Relaxed surfaces of TiNbCN (R3m)

Miller indices refer to the conventional cell with roughly a = 3.1 Å, c = 15.1 Å. A slab's termination, or an adsorbate's site, needn't be the most stable one. Unless it was free, the lattice is the bulk crystal's, which may come from another functional.

A (10-14) slab (7 C, 7 N, 7 Nb and 7 Ti atoms), relaxed in r2SCAN with the first 12 atoms held:
28
Lattice="3.081 0 0 0 6.1975 0 0 0 27.9461" pbc="T T F"
C 0 0.005 11.76
Ti 1.541 1.473 11.817
N 0 3.032 11.811
Nb 1.541 4.646 11.765
C 1.541 1.537 13.944
Nb 0 6.177 13.95
Ti 0 3.005 14.002
N 1.541 4.563 13.995
Nb 1.541 1.512 16.135
C 0 3.069 16.129
Ti 1.541 4.537 16.186
N 0 6.095 16.18
C 0 3.095 7.325
N 0 6.187 7.422
Ti 1.541 4.63 7.538
Nb 1.541 1.567 7.553
N 1.541 1.497 9.579
Nb 0 3.138 9.613
C 1.541 4.682 9.571
Ti 0 6.109 9.65
Nb 0 3.061 18.317
C 1.541 4.617 18.326
Ti 0 6.066 18.307
N 1.541 1.423 18.397
Ti 1.541 1.431 20.374
Nb 1.541 4.576 20.408
N 0 2.963 20.571
C 0 6.129 20.554
